Relaxed crystal structures

Ge2Si3Se5 (Immm), relaxed in r2SCAN+rVV10:
{"group": "Immm", "cell": {"a": 3.555, "b": 3.954, "c": 34.278}, "sites": [["Ge", "4i", 0, 0, 0.3339], ["Si", "2a", 0, 0, 0], ["Si", "4j", 0.5, 0, 0.127], ["Se", "2c", 0.5, 0.5, 0], ["Se", "4i", 0, 0, 0.0834], ["Se", "4j", 0.5, 0, 0.2881]]}

Ge2Si3Se5 (C2), relaxed in r2SCAN+rVV10:
{"group": "C2", "cell": {"a": 5.535, "b": 33.872, "c": 5.375, "beta": 89.38}, "sites": [["Ge", "2b", 0, -0.0001, 0.5], ["Ge", "2a", 0, 0.5, 0], ["Ge", "4c", 0.326, 0.4589, 0.1705], ["Si", "4c", 0.1645, 0.038, 0.1613], ["Si", "2a", 0, 0.1375, 0], ["Si", "2b", 0, 0.2113, 0.5], ["Si", "2b", 0, 0.7836, 0.5], ["Si", "2a", 0, 0.8576, 0], ["Se", "4c", 0.255, 0.1021, 0.2465], ["Se", "4c", 0.7515, 0.1756, 0.2464], ["Se", "4c", 0.2518, 0.2474, 0.2492], ["Se", "4c", 0.7485, 0.3192, 0.2416], ["Se", "4c", 0.2407, 0.3919, 0.2527]]}

Ge2Si3Se5 (C222), relaxed in r2SCAN+rVV10:
{"group": "C222", "cell": {"a": 5.491, "b": 132.27, "c": 5.73}, "sites": [["Ge", "4g", 0, 0.2182, 0], ["Ge", "4g", 0, 0.2603, 0], ["Ge", "4h", 0, 0.2397, 0.5], ["Ge", "4h", 0, 0.2819, 0.5], ["Ge", "8l", 0.2493, 0.2074, 0.7497], ["Ge", "8l", 0.2496, 0.2711, 0.2497], ["Si", "2a", 0, 0, 0], ["Si", "2d", 0, 0, 0.5], ["Si", "4g", 0, 0.0788, 0], ["Si", "4g", 0, 0.1576, 0], ["Si", "4g", 0, 0.3026, 0], ["Si", "4g", 0, 0.3818, 0], ["Si", "4g", 0, 0.4606, 0], ["Si", "4h", 0, 0.0788, 0.5], ["Si", "4h", 0, 0.1575, 0.5], ["Si", "4h", 0, 0.1972, 0.5], ["Si", "4h", 0, 0.3818, 0.5], ["Si", "4h", 0, 0.4606, 0.5], ["Si", "4k", 0.25, 0.25, 0.7498], ["Se", "8l", 0.226, 0.0095, 0.75], ["Se", "8l", 0.226, 0.0693, 0.25], ["Se", "8l", 0.226, 0.0884, 0.75], ["Se", "8l", 0.2261, 0.1481, 0.2491], ["Se", "8l", 0.226, 0.3722, 0.75], ["Se", "8l", 0.226, 0.3913, 0.25], ["Se", "8l", 0.226, 0.4511, 0.75], ["Se", "8l", 0.226, 0.4701, 0.25], ["Se", "8l", 0.2274, 0.1671, 0.7488], ["Se", "8l", 0.2488, 0.3129, 0.2473]]}

Ge2Si3Se5 (P-4m2), relaxed in r2SCAN+rVV10:
{"group": "P-4m2", "cell": {"a": 3.676, "c": 141.966}, "sites": [["Si", "1a", 0, 0, 0], ["Si", "2g", 0, 0.5, 0.0098], ["Ge", "2f", 0.5, 0.5, 0.02], ["Ge", "2g", 0, 0.5, 0.9694], ["Ge", "2e", 0, 0, 0.0411], ["Ge", "2g", 0, 0.5, 0.0517], ["Ge", "2f", 0.5, 0.5, 0.0622], ["Ge", "2g", 0, 0.5, 0.9273], ["Ge", "2e", 0, 0, 0.0833], ["Ge", "2g", 0, 0.5, 0.0939], ["Si", "2f", 0.5, 0.5, 0.1039], ["Se", "2g", 0, 0.5, 0.886], ["Si", "2e", 0, 0, 0.1434], ["Si", "2f", 0.5, 0.5, 0.1831], ["Si", "2e", 0, 0, 0.2227], ["Si", "2f", 0.5, 0.5, 0.2623], ["Si", "2e", 0, 0, 0.3019], ["Si", "2f", 0.5, 0.5, 0.3415], ["Si", "2e", 0, 0, 0.3811], ["Si", "2f", 0.5, 0.5, 0.4208], ["Si", "2e", 0, 0, 0.4604], ["Si", "1c", 0.5, 0.5, 0.5], ["Se", "2g", 0, 0.5, 0.1334], ["Se", "2g", 0, 0.5, 0.173], ["Se", "2g", 0, 0.5, 0.2126], ["Se", "2g", 0, 0.5, 0.2522], ["Se", "2g", 0, 0.5, 0.2918], ["Se", "2g", 0, 0.5, 0.3315], ["Se", "2g", 0, 0.5, 0.3711], ["Se", "2g", 0, 0.5, 0.4107], ["Se", "2g", 0, 0.5, 0.4503], ["Se", "2g", 0, 0.5, 0.4899], ["Se", "2g", 0, 0.5, 0.8465], ["Se", "2g", 0, 0.5, 0.8069], ["Se", "2g", 0, 0.5, 0.7673], ["Se", "2g", 0, 0.5, 0.7276], ["Se", "2g", 0, 0.5, 0.688], ["Se", "2g", 0, 0.5, 0.6484], ["Se", "2g", 0, 0.5, 0.6088], ["Se", "2g", 0, 0.5, 0.5692], ["Se", "2g", 0, 0.5, 0.5295]]}

Ge2Si3Se5 (P-1), relaxed in r2SCAN+rVV10:
{"group": "P-1", "cell": {"a": 5.568, "b": 5.572, "c": 48.085, "alpha": 91.58, "beta": 91.59, "gamma": 90.48}, "sites": [["Ge", "2i", 0.886, 0.8855, 0.017], ["Ge", "2i", 0.3714, 0.3721, 0.0127], ["Ge", "2i", 0.6199, 0.1485, 0.0444], ["Ge", "2i", 0.1503, 0.6216, 0.0445], ["Ge", "2i", 0.3949, 0.891, 0.0753], ["Ge", "2i", 0.8901, 0.395, 0.0747], ["Si", "2i", 0.0539, 0.0574, 0.0999], ["Si", "2i", 0.747, 0.7442, 0.1003], ["Si", "2i", 0.9198, 0.9202, 0.1702], ["Si", "2i", 0.4324, 0.9328, 0.2207], ["Si", "2i", 0.4445, 0.4449, 0.2707], ["Si", "2i", 0.9566, 0.4569, 0.3206], ["Si", "2i", 0.9687, 0.9689, 0.3706], ["Si", "2i", 0.4808, 0.9808, 0.4204], ["Si", "2i", 0.4928, 0.4928, 0.4703], ["Se", "2i", 0.1534, 0.1679, 0.1449], ["Se", "2i", 0.6731, 0.6579, 0.1454], ["Se", "2i", 0.1692, 0.6816, 0.1964], ["Se", "2i", 0.6835, 0.1724, 0.1963], ["Se", "2i", 0.1951, 0.1871, 0.2457], ["Se", "2i", 0.6818, 0.6906, 0.2457], ["Se", "2i", 0.2016, 0.6945, 0.2956], ["Se", "2i", 0.6994, 0.2072, 0.2956], ["Se", "2i", 0.2064, 0.2139, 0.3455], ["Se", "2i", 0.7188, 0.7117, 0.3455], ["Se", "2i", 0.2244, 0.7306, 0.3953], ["Se", "2i", 0.7249, 0.219, 0.3953], ["Se", "2i", 0.2407, 0.2359, 0.4451], ["Se", "2i", 0.7328, 0.7377, 0.4451], ["Se", "2i", 0.2612, 0.7097, 0.5]]}

Ge2Si3Se5 (P-1), relaxed in r2SCAN+rVV10:
{"group": "P-1", "cell": {"a": 5.415, "b": 5.53, "c": 51.152, "alpha": 91.45, "beta": 91.41, "gamma": 90.56}, "sites": [["Ge", "2i", 0.886, 0.8864, 0.0162], ["Ge", "2i", 0.3712, 0.3706, 0.0121], ["Ge", "2i", 0.6205, 0.1494, 0.0423], ["Ge", "2i", 0.1479, 0.6191, 0.0422], ["Ge", "2i", 0.3939, 0.8885, 0.0709], ["Ge", "2i", 0.8891, 0.3938, 0.0715], ["Si", "2i", 0.0568, 0.0559, 0.0951], ["Si", "2i", 0.7421, 0.7423, 0.0956], ["Si", "2i", 0.9191, 0.9189, 0.1614], ["Si", "2i", 0.934, 0.9338, 0.2183], ["Si", "2i", 0.445, 0.9451, 0.2656], ["Si", "2i", 0.4582, 0.9582, 0.3217], ["Si", "2i", 0.4692, 0.4692, 0.3684], ["Si", "2i", 0.4824, 0.4824, 0.4244], ["Si", "2i", 0.9935, 0.4934, 0.472], ["Se", "2i", 0.1655, 0.161, 0.1372], ["Se", "2i", 0.6582, 0.6627, 0.138], ["Se", "2i", 0.1481, 0.6957, 0.19], ["Se", "2i", 0.7069, 0.1588, 0.19], ["Se", "2i", 0.1931, 0.1953, 0.2418], ["Se", "2i", 0.6857, 0.6835, 0.2418], ["Se", "2i", 0.2191, 0.7228, 0.2936], ["Se", "2i", 0.6841, 0.1804, 0.2936], ["Se", "2i", 0.2035, 0.2118, 0.345], ["Se", "2i", 0.7239, 0.7156, 0.345], ["Se", "2i", 0.2457, 0.7026, 0.3965], ["Se", "2i", 0.7059, 0.2491, 0.3965], ["Se", "2i", 0.2387, 0.2332, 0.4485], ["Se", "2i", 0.7373, 0.7427, 0.4485], ["Se", "2i", 0.2212, 0.7391, 0.5]]}

Ge2Si3Se5 (C2/m), relaxed in r2SCAN+rVV10:
{"group": "C2/m", "cell": {"a": 43.221, "b": 4.043, "c": 6.583, "beta": 111.75}, "sites": [["Si", "4i", 0.0343, 0, 0.0049], ["Si", "4i", 0.1668, 0, -0.0089], ["Si", "4i", 0.2352, 0, -0.0024], ["Ge", "4i", 0.5649, 0, 0.0054], ["Ge", "4i", 0.6363, 0, -0.0082], ["Se", "4i", 0.0155, 0, 0.2896], ["Se", "4i", 0.6182, 0, 0.2948], ["Se", "4i", 0.5828, 0, 0.7023], ["Se", "4i", 0.2167, 0, 0.2846], ["Se", "4i", 0.1851, 0, 0.7046]]}

Ge2Si3Se5 (Pnma), relaxed in r2SCAN+rVV10:
{"group": "Pnma", "cell": {"a": 10.678, "b": 18.483, "c": 4.583}, "sites": [["Si", "4c", 0.1214, 0.25, 0.1173], ["Ge", "8d", 0.1177, 0.0512, 0.1005], ["Si", "8d", 0.1244, 0.8486, 0.1124], ["Se", "4c", 0.8485, 0.25, 0.5329], ["Se", "8d", 0.8515, 0.0528, 0.5349], ["Se", "8d", 0.8489, 0.8479, 0.5257]]}

Ge2Si3Se5 (P-1), relaxed in r2SCAN:
{"group": "P-1", "cell": {"a": 5.627, "b": 5.631, "c": 48.221, "alpha": 91.61, "beta": 91.62, "gamma": 90.47}, "sites": [["Ge", "2i", 0.8852, 0.8847, 0.0168], ["Ge", "2i", 0.3722, 0.3728, 0.0128], ["Ge", "2i", 0.6201, 0.148, 0.0442], ["Ge", "2i", 0.15, 0.622, 0.0443], ["Ge", "2i", 0.3947, 0.8911, 0.075], ["Ge", "2i", 0.8904, 0.3945, 0.0743], ["Si", "2i", 0.0525, 0.0561, 0.0994], ["Si", "2i", 0.7476, 0.7443, 0.0997], ["Si", "2i", 0.9189, 0.9194, 0.1698], ["Si", "2i", 0.4317, 0.9322, 0.2203], ["Si", "2i", 0.4438, 0.4444, 0.2703], ["Si", "2i", 0.956, 0.4565, 0.3203], ["Si", "2i", 0.9682, 0.9686, 0.3703], ["Si", "2i", 0.4804, 0.9807, 0.4201], ["Si", "2i", 0.4926, 0.4928, 0.4701], ["Se", "2i", 0.1475, 0.165, 0.1444], ["Se", "2i", 0.6772, 0.6596, 0.1449], ["Se", "2i", 0.1685, 0.686, 0.196], ["Se", "2i", 0.6828, 0.1666, 0.196], ["Se", "2i", 0.1996, 0.1866, 0.2453], ["Se", "2i", 0.6759, 0.6899, 0.2453], ["Se", "2i", 0.201, 0.6888, 0.2952], ["Se", "2i", 0.6988, 0.212, 0.2952], ["Se", "2i", 0.2006, 0.2136, 0.3452], ["Se", "2i", 0.7235, 0.7113, 0.3452], ["Se", "2i", 0.2237, 0.7358, 0.395], ["Se", "2i", 0.7248, 0.2134, 0.395], ["Se", "2i", 0.246, 0.2362, 0.4448], ["Se", "2i", 0.7269, 0.7371, 0.4448], ["Se", "2i", 0.2624, 0.7038, 0.5]]}

Ge2Si3Se5 (P21), relaxed in r2SCAN+rVV10:
{"group": "P2_1", "cell": {"a": 5.562, "b": 5.331, "c": 17.828, "beta": 98.46}, "sites": [["Ge", "2a", 0.1313, 0, 0.0724], ["Ge", "2a", 0.2556, 0.3492, 0.9972], ["Si", "2a", 0.3808, 0.8416, 0.2656], ["Si", "2a", 0.4419, 0.6873, 0.0731], ["Si", "2a", 0.4671, 0.8364, 0.4306], ["Se", "2a", 0.0972, 0.0981, 0.1995], ["Se", "2a", 0.1954, 0.6117, 0.3491], ["Se", "2a", 0.2456, 0.0869, 0.5], ["Se", "2a", 0.3409, 0.5596, 0.6519], ["Se", "2a", 0.4061, 0.0869, 0.8053]]}

Ge2Si3Se5 (C2), relaxed in r2SCAN+rVV10:
{"group": "C2", "cell": {"a": 5.433, "b": 33.41, "c": 5.562, "beta": 89.73}, "sites": [["Ge", "2b", 0, -0.0003, 0.5], ["Ge", "2a", 0, 0.5, 0], ["Ge", "4c", 0.1542, 0.4608, 0.3413], ["Si", "4c", 0.1498, 0.0368, 0.1542], ["Si", "2a", 0, 0.1375, 0], ["Si", "2a", 0, 0.7117, 0], ["Si", "2b", 0, 0.7844, 0.5], ["Si", "2b", 0, 0.3587, 0.5], ["Se", "4c", 0.2441, 0.1012, 0.2539], ["Se", "4c", 0.2458, 0.1757, 0.7531], ["Se", "4c", 0.2516, 0.2479, 0.2511], ["Se", "4c", 0.2428, 0.32, 0.7468], ["Se", "4c", 0.2487, 0.3939, 0.2431]]}
